Relaxed structures from a DFT study of interstitial H at the perfect screw dislocation in Si (Fd-3m)

They can include metastable forms and reference structures, such as a clean host or a free molecule. Learned potentials proposed many of the starting structures, and made any amorphous part.

The defect in the dipole's cell (HSi576, charge -1), relaxed in r2SCAN:
577
Lattice="20.3435 -18.8596 1.9249 19.8426 18.8596 -1.9245 0 0 15.3992" pbc="T T T"
Si 28.891 9.814 -0.963
Si 13.283 8.966 -0.684
Si 26.657 9.071 -0.74
Si 13.278 6.61 -0.621
Si 24.412 13.008 -0.578
Si 17.762 5.878 -0.459
Si 24.43 5.949 -0.547
Si 19.98 6.686 -0.45
Si 19.972 9.042 -0.494
Si 15.503 9.774 -0.55
Si 22.193 9.849 -0.54
Si 15.502 12.132 -0.518
Si 22.187 12.206 -0.488
Si 17.721 12.935 -0.445
Si 17.79 3.523 -0.317
Si 17.7 15.29 -0.315
Si 19.911 16.107 -0.294
Si 15.734 0.364 -0.025
Si 39.062 0.388 0.004
Si 19.85 18.459 -0.049
Si 13.57 -0.453 0.051
Si 5.596 0.442 0.079
Si 28.801 0.535 0.237
Si 24.654 -3.49 0.416
Si 13.505 -2.812 0.361
Si 5.486 2.787 0.358
Si 34.535 3.473 0.371
Si 32.321 2.654 0.489
Si 11.32 -3.703 0.643
Si 26.876 -2.679 0.576
Si 7.717 3.511 0.61
Si 11.307 -6.022 0.716
Si 7.71 5.886 0.707
Si 30.014 6.666 0.835
Si 29.143 -9.024 0.93
Si 29.136 -6.656 0.863
Si 30.021 9.025 0.912
Si 9.055 -6.688 1.039
Si 9.924 9.019 0.979
Si 9.925 6.654 1.055
Si 31.358 -5.901 1.189
Si 27.754 3.668 1.233
Si 27.765 5.989 1.161
Si 12.16 9.762 1.196
Si 25.547 9.845 1.235
Si 31.351 -3.528 1.282
Si 14.408 5.845 1.35
Si 25.545 12.21 1.297
Si 6.763 -2.665 1.376
Si 12.203 2.677 1.353
Si 16.631 6.646 1.441
Si 23.321 6.715 1.399
Si 16.624 9.003 1.391
Si 23.315 9.069 1.368
Si 18.845 9.808 1.432
Si 14.378 12.914 1.395
Si 4.545 -3.488 1.497
Si 33.582 -2.802 1.528
Si 25.544 2.825 1.505
Si 14.423 3.486 1.496
Si 21.103 5.907 1.481
Si 18.837 12.163 1.474
Si 21.055 12.969 1.462
Si 10.285 -0.551 1.604
Si 18.916 2.738 1.641
Si 21.127 3.551 1.617
Si 21.028 15.323 1.602
Si 33.473 -0.457 1.799
Si 25.484 0.488 1.797
Si 23.343 -0.377 1.92
Si 2.197 0.417 1.904
Si 12.404 0.353 1.885
Si 18.989 0.387 1.909
Si 35.698 0.36 1.901
Si 16.783 -0.43 1.958
Si 6.676 -0.34 2.026
Si 19.158 -16.12 2.174
Si 21.369 -15.303 2.199
Si 21.3 -3.531 2.224
Si 16.835 -2.783 2.191
Si 21.349 -12.948 2.331
Si 19.095 -6.695 2.342
Si 14.622 -3.589 2.292
Si 23.516 -2.715 2.289
Si 35.656 2.705 2.253
Si 4.361 3.577 2.284
Si 16.884 -12.217 2.367
Si 23.567 -12.143 2.41
Si 16.879 -9.859 2.421
Si 23.568 -9.784 2.446
Si 19.1 -9.052 2.382
Si 14.633 -5.944 2.42
Si 21.314 -5.886 2.358
Si 14.662 -13.023 2.454
Si 25.792 -6.616 2.528
Si 10.154 -2.775 2.511
Si 31.177 3.492 2.518
Si 12.414 -9.092 2.617
Si 25.787 -8.973 2.586
Si 12.418 -6.743 2.627
Si 28.02 -5.828 2.725
Si 28.017 -3.454 2.651
Si 28.884 0.546 2.727
Si 8.812 2.868 2.657
Si 31.165 5.85 2.679
Si 8.71 0.562 2.931
Si 28.891 9.822 2.893
Si 7.935 -5.87 3.031
Si 28.951 2.846 3.047
Si 11.058 5.85 3.048
Si 32.506 -6.747 3.114
Si 26.661 6.702 3.149
Si 26.662 9.061 3.137
Si 7.946 -3.5 3.152
Si 30.253 -2.785 3.23
Si 11.06 3.483 3.186
Si 13.283 6.635 3.234
Si 13.276 8.997 3.17
Si 24.431 5.932 3.321
Si 15.503 9.781 3.301
Si 22.19 9.839 3.31
Si 15.496 12.138 3.331
Si 24.409 12.996 3.261
Si 34.71 -3.59 3.447
Si 17.755 5.87 3.389
Si 19.975 6.678 3.397
Si 19.969 9.034 3.354
Si 22.186 12.196 3.36
Si 17.715 12.942 3.407
Si 36.923 -2.784 3.549
Si 3.395 -2.719 3.48
Si 15.563 2.698 3.477
Si 17.778 3.513 3.527
Si 24.45 3.582 3.453
Si 17.692 15.298 3.538
Si 22.242 2.774 3.564
Si 19.904 16.109 3.561
Si 26.77 -0.007 3.706
H 26.758 1.623 3.715
Si 3.242 -0.378 3.818
Si 36.873 -0.43 3.777
Si 15.605 0.355 3.832
Si 22.294 0.422 3.836
Si 32.504 0.353 3.849
Si 39.08 0.386 3.83
Si 19.832 18.459 3.825
Si 13.38 -0.46 3.933
Si 20.106 -0.398 3.862
Si 5.407 0.437 3.898
Si 22.495 -16.092 4.098
Si 18.03 -15.344 4.132
Si 17.958 -3.566 4.13
Si 20.169 -2.751 4.113
Si 30.396 -0.566 4.121
Si 13.491 -2.805 4.21
Si 5.472 2.796 4.21
Si 34.517 3.485 4.241
Si 18.008 -12.987 4.272
Si 24.688 -12.929 4.337
Si 20.228 -12.177 4.266
Si 20.224 -9.819 4.309
Si 15.759 -6.724 4.332
Si 22.45 -6.649 4.307
Si 17.976 -5.921 4.26
Si 24.7 -3.455 4.275
Si 13.546 -12.236 4.425
Si 15.76 -9.08 4.362
Si 22.446 -9.01 4.355
Si 24.67 -5.822 4.406
Si 32.295 2.68 4.366
Si 26.91 -12.147 4.51
Si 13.543 -9.885 4.495
Si 26.911 -9.791 4.526
Si 11.259 -3.529 4.457
Si 26.907 -2.564 4.458
Si 7.657 3.686 4.496
Si 11.265 -5.904 4.552
Si 7.669 6.005 4.573
Si 29.142 -6.679 4.707
Si 30.014 6.636 4.669
Si 29.14 -9.038 4.773
Si 9.928 9.027 4.83
Si 30.017 9.002 4.755
Si 9.05 -6.674 4.897
Si 9.922 6.668 4.9
Si 31.399 -6.025 5.028
Si 27.801 5.845 5.018
Si 31.412 -3.708 5.099
Si 27.793 3.462 5.083
Si 12.159 9.774 5.074
Si 25.53 9.865 5.081
Si 25.53 12.22 5.15
Si 6.773 -2.698 5.197
Si 12.213 2.648 5.231
Si 14.407 5.832 5.197
Si 16.625 9 5.239
Si 23.31 9.064 5.221
Si 4.551 -3.505 5.335
Si 14.432 3.469 5.349
Si 21.093 5.906 5.332
Si 16.63 6.641 5.291
Si 23.312 6.708 5.253
Si 18.848 9.806 5.28
Si 18.841 12.164 5.32
Si 14.382 12.913 5.255
Si 21.062 12.973 5.309
Si 33.595 -2.813 5.378
Si 25.555 2.776 5.38
Si 21.039 15.33 5.447
Si 8.69 0.531 5.453
Si 18.902 2.737 5.487
Si 21.111 3.551 5.465
Si 33.666 -0.453 5.683
Si 6.572 -0.373 5.731
Si 18.967 0.385 5.734
Si 25.616 0.426 5.718
Si 16.778 -0.435 5.761
Si 23.418 -0.389 5.789
Si 2.196 0.415 5.803
Si 35.83 0.361 5.763
Si 12.3 0.322 5.879
Si 19.164 -16.124 6.019
Si 21.376 -15.313 6.045
Si 16.826 -2.786 6.03
Si 14.615 -3.596 6.136
Si 21.292 -3.535 6.072
Si 23.507 -2.726 6.126
Si 35.674 2.702 6.097
Si 4.357 3.574 6.14
Si 21.353 -12.957 6.179
Si 16.882 -12.213 6.221
Si 19.099 -9.051 6.234
Si 19.093 -6.696 6.195
Si 21.312 -5.889 6.207
Si 14.661 -13.017 6.316
Si 23.572 -12.153 6.259
Si 16.878 -9.856 6.273
Si 23.567 -9.797 6.293
Si 14.63 -5.951 6.26
Si 12.404 -9.095 6.439
Si 25.792 -9.012 6.428
Si 12.407 -6.737 6.429
Si 25.791 -6.65 6.366
Si 28.008 -3.537 6.422
Si 8.821 2.754 6.363
Si 31.113 3.469 6.411
Si 10.164 -2.885 6.503
Si 31.13 5.839 6.538
Si 28.021 -5.888 6.58
Si 30.355 -0.588 6.646
Si 28.888 9.805 6.734
Si 10.266 -0.579 6.781
Si 7.917 -5.867 6.889
Si 30.25 -2.896 6.938
Si 11.041 5.845 6.891
Si 26.647 6.705 6.941
Si 32.504 -6.732 7.012
Si 7.916 -3.501 7.03
Si 28.897 2.742 7.044
Si 11.028 3.477 7.008
Si 13.284 8.963 7.015
Si 26.654 9.058 6.956
Si 13.278 6.608 7.078
Si 15.503 9.773 7.15
Si 24.412 13.007 7.121
Si 17.76 5.877 7.242
Si 24.427 5.923 7.169
Si 19.971 9.04 7.207
Si 22.193 9.846 7.161
Si 15.503 12.131 7.182
Si 22.187 12.204 7.213
Si 34.709 -3.592 7.302
Si 3.414 -2.72 7.321
Si 15.578 2.705 7.337
Si 24.429 3.571 7.291
Si 19.979 6.684 7.25
Si 17.721 12.934 7.255
Si 36.919 -2.783 7.41
Si 22.222 2.767 7.412
Si 17.787 3.522 7.383
Si 17.701 15.29 7.384
Si 19.912 16.107 7.405
Si 32.389 0.314 7.553
Si 3.372 -0.377 7.676
Si 20.062 -0.404 7.698
Si 26.652 -0.411 7.713
Si 36.876 -0.433 7.676
Si 15.733 0.363 7.674
Si 22.259 0.414 7.653
Si 39.064 0.388 7.704
Si 19.852 18.459 7.65
Si 13.569 -0.454 7.751
Si 5.596 0.441 7.779
Si 22.489 -16.091 7.959
Si 18.04 -15.338 7.978
Si 17.943 -3.566 7.978
Si 20.154 -2.755 7.957
Si 28.768 0.52 7.963
Si 18.013 -12.985 8.119
Si 20.231 -12.179 8.112
Si 17.965 -5.923 8.109
Si 24.647 -3.508 8.109
Si 13.504 -2.813 8.06
Si 5.486 2.786 8.058
Si 34.519 3.467 8.077
Si 24.689 -12.93 8.197
Si 20.224 -9.824 8.157
Si 15.749 -9.085 8.213
Si 22.444 -9.019 8.202
Si 15.745 -6.727 8.183
Si 22.439 -6.663 8.155
Si 32.299 2.643 8.191
Si 13.519 -12.236 8.279
Si 13.521 -9.871 8.343
Si 24.662 -5.866 8.251
Si 11.319 -3.705 8.342
Si 26.876 -2.722 8.259
Si 7.718 3.509 8.309
Si 26.904 -12.129 8.409
Si 26.908 -9.779 8.404
Si 11.305 -6.025 8.415
Si 7.71 5.884 8.408
Si 30.009 6.661 8.531
Si 29.148 -9.048 8.635
Si 29.15 -6.69 8.562
Si 30.019 9.021 8.611
Si 9.053 -6.694 8.737
Si 9.927 9.008 8.685
Si 9.927 6.647 8.759
Si 31.362 -5.909 8.891
Si 27.739 3.672 8.921
Si 27.757 5.993 8.856
Si 12.162 9.758 8.897
Si 25.545 9.844 8.929
Si 31.354 -3.534 8.977
Si 25.544 12.209 8.994
Si 6.763 -2.666 9.076
Si 12.201 2.677 9.054
Si 14.407 5.844 9.05
Si 16.629 6.646 9.141
Si 23.318 6.712 9.101
Si 16.624 9.003 9.092
Si 23.314 9.068 9.07
Si 18.845 9.808 9.131
Si 14.38 12.912 9.095
Si 4.545 -3.489 9.196
Si 33.583 -2.805 9.228
Si 25.552 2.788 9.216
Si 14.422 3.486 9.196
Si 21.099 5.904 9.183
Si 18.837 12.164 9.174
Si 21.055 12.972 9.161
Si 10.284 -0.551 9.303
Si 18.906 2.736 9.345
Si 21.115 3.547 9.321
Si 21.028 15.325 9.301
Si 33.478 -0.459 9.497
Si 25.5 0.427 9.541
Si 23.332 -0.383 9.623
Si 2.199 0.417 9.604
Si 12.403 0.353 9.585
Si 18.975 0.386 9.616
Si 35.701 0.358 9.602
Si 16.773 -0.432 9.662
Si 6.676 -0.34 9.726
Si 19.158 -16.12 9.874
Si 21.369 -15.305 9.899
Si 21.279 -3.539 9.917
Si 16.831 -2.786 9.89
Si 21.348 -12.95 10.031
Si 19.089 -6.7 10.041
Si 14.619 -3.591 9.992
Si 23.49 -2.724 9.966
Si 35.654 2.703 9.952
Si 4.362 3.576 9.984
Si 16.879 -12.221 10.067
Si 23.566 -12.147 10.11
Si 16.874 -9.863 10.121
Si 23.566 -9.789 10.144
Si 19.096 -9.057 10.081
Si 14.63 -5.946 10.119
Si 21.307 -5.894 10.054
Si 14.655 -13.029 10.154
Si 25.791 -6.629 10.224
Si 10.155 -2.776 10.21
Si 31.149 3.476 10.237
Si 12.411 -9.095 10.316
Si 25.786 -8.983 10.285
Si 12.415 -6.746 10.326
Si 28.039 -3.506 10.302
Si 28.03 -5.872 10.42
Si 8.812 2.867 10.357
Si 31.149 5.842 10.382
Si 28.801 0.553 10.49
Si 8.71 0.561 10.631
Si 28.892 9.824 10.592
Si 7.934 -5.871 10.729
Si 32.51 -6.751 10.814
Si 28.9 2.861 10.76
Si 11.058 5.847 10.752
Si 26.659 6.713 10.842
Si 26.66 9.07 10.835
Si 7.946 -3.502 10.851
Si 30.252 -2.783 10.923
Si 11.06 3.481 10.888
Si 13.283 6.633 10.935
Si 13.277 8.996 10.872
Si 24.435 5.931 11.02
Si 15.503 9.781 11.001
Si 22.188 9.846 11.007
Si 15.497 12.138 11.032
Si 24.409 12.997 10.959
Si 34.712 -3.591 11.146
Si 24.453 3.574 11.145
Si 17.753 5.87 11.09
Si 19.972 6.679 11.097
Si 19.968 9.036 11.054
Si 22.184 12.201 11.059
Si 17.716 12.942 11.107
Si 36.924 -2.785 11.248
Si 3.395 -2.718 11.179
Si 15.559 2.698 11.179
Si 17.773 3.514 11.231
Si 17.693 15.299 11.238
Si 22.241 2.769 11.263
Si 19.904 16.11 11.26
Si 26.767 -0.337 11.413
Si 3.242 -0.378 11.518
Si 36.876 -0.431 11.476
Si 15.6 0.355 11.535
Si 22.292 0.418 11.537
Si 32.502 0.353 11.541
Si 39.083 0.386 11.529
Si 19.832 18.46 11.525
Si 13.376 -0.461 11.634
Si 20.101 -0.401 11.564
Si 5.407 0.437 11.598
Si 22.496 -16.092 11.797
Si 18.029 -15.344 11.831
Si 17.953 -3.569 11.831
Si 20.164 -2.753 11.813
Si 30.385 -0.556 11.812
Si 13.491 -2.805 11.91
Si 5.473 2.796 11.91
Si 34.518 3.486 11.938
Si 18.006 -12.988 11.971
Si 24.688 -12.929 12.037
Si 20.227 -12.178 11.965
Si 20.222 -9.821 12.009
Si 15.755 -6.727 12.032
Si 22.44 -6.655 12.005
Si 17.974 -5.924 11.96
Si 24.639 -3.482 11.955
Si 13.536 -12.245 12.125
Si 15.756 -9.084 12.061
Si 22.444 -9.015 12.054
Si 24.663 -5.846 12.104
Si 26.86 -2.662 12.078
Si 32.296 2.679 12.072
Si 26.911 -12.149 12.211
Si 13.538 -9.891 12.195
Si 26.911 -9.794 12.227
Si 11.259 -3.529 12.157
Si 7.657 3.686 12.197
Si 11.265 -5.904 12.251
Si 7.67 6.005 12.274
Si 29.147 -6.686 12.41
Si 30.018 6.649 12.375
Si 29.141 -9.044 12.477
Si 9.927 9.028 12.534
Si 30.019 9.013 12.456
Si 9.05 -6.672 12.596
Si 9.921 6.669 12.602
Si 31.401 -6.024 12.724
Si 27.801 5.886 12.72
Si 31.412 -3.705 12.795
Si 27.81 3.514 12.808
Si 12.159 9.776 12.773
Si 25.531 9.87 12.781
Si 25.531 12.224 12.849
Si 6.773 -2.697 12.896
Si 12.212 2.647 12.932
Si 14.407 5.832 12.898
Si 23.309 6.722 12.943
Si 16.625 9.001 12.94
Si 23.308 9.075 12.915
Si 4.552 -3.505 13.034
Si 21.094 5.909 13.029
Si 16.629 6.642 12.992
Si 18.847 9.808 12.98
Si 18.841 12.165 13.02
Si 14.38 12.914 12.954
Si 21.061 12.976 13.009
Si 33.597 -2.812 13.076
Si 25.576 2.795 13.074
Si 14.43 3.469 13.051
Si 21.038 15.331 13.147
Si 8.69 0.531 13.153
Si 18.904 2.738 13.186
Si 21.115 3.553 13.164
Si 33.664 -0.452 13.379
Si 6.572 -0.373 13.431
Si 18.967 0.386 13.435
Si 25.694 0.451 13.358
Si 16.778 -0.434 13.461
Si 23.467 -0.367 13.467
Si 2.196 0.416 13.502
Si 35.83 0.361 13.459
Si 12.299 0.322 13.58
Si 19.167 -16.123 13.716
Si 21.378 -15.312 13.743
Si 16.829 -2.784 13.732
Si 14.618 -3.594 13.837
Si 21.295 -3.524 13.772
Si 23.512 -2.709 13.829
Si 35.681 2.703 13.792
Si 4.358 3.576 13.84
Si 21.355 -12.956 13.879
Si 16.882 -12.211 13.92
Si 19.1 -9.048 13.934
Si 19.096 -6.691 13.895
Si 21.316 -5.882 13.908
Si 14.661 -13.016 14.015
Si 23.573 -12.151 13.959
Si 16.879 -9.854 13.973
Si 23.567 -9.794 13.994
Si 14.632 -5.949 13.96
Si 12.407 -9.091 14.139
Si 25.793 -9.01 14.129
Si 12.409 -6.733 14.129
Si 25.788 -6.647 14.069
Si 28.005 -3.492 14.133
Si 8.821 2.754 14.063
Si 31.127 3.481 14.116
Si 10.164 -2.884 14.203
Si 31.137 5.85 14.241
Si 28.012 -5.86 14.262
Si 30.367 -0.582 14.32
Si 10.266 -0.579 14.482
Si 7.918 -5.864 14.589
Si 30.258 -2.884 14.634
Si 11.041 5.846 14.591
Si 32.501 -6.73 14.711
Si 7.917 -3.499 14.73
Si 28.916 2.762 14.749
Si 11.028 3.478 14.708
Si 26.655 6.723 14.651
Si 34.708 -3.591 15.002
Si 3.415 -2.72 15.021
Si 15.58 2.706 15.036
Si 24.444 3.606 14.982
Si 36.918 -2.782 15.109
Si 22.24 2.775 15.102
Si 32.394 0.324 15.248
Si 22.289 0.421 15.341
Si 3.372 -0.376 15.376
Si 20.084 -0.398 15.388
Si 26.671 -0.36 15.403
Si 36.873 -0.432 15.375
Si 22.489 -16.09 15.659
Si 18.046 -15.336 15.674
Si 17.952 -3.561 15.679
Si 20.166 -2.748 15.663
Si 18.016 -12.982 15.818
Si 20.233 -12.175 15.811
Si 17.97 -5.918 15.81
Si 24.69 -12.927 15.897
Si 20.227 -9.819 15.857
Si 15.753 -9.08 15.913
Si 22.447 -9.013 15.903
Si 15.75 -6.723 15.883
Si 22.443 -6.655 15.856
Si 13.526 -12.229 15.978
Si 13.525 -9.865 16.043
Si 24.665 -5.851 15.953
Si 26.905 -12.124 16.109
Si 26.908 -9.772 16.105
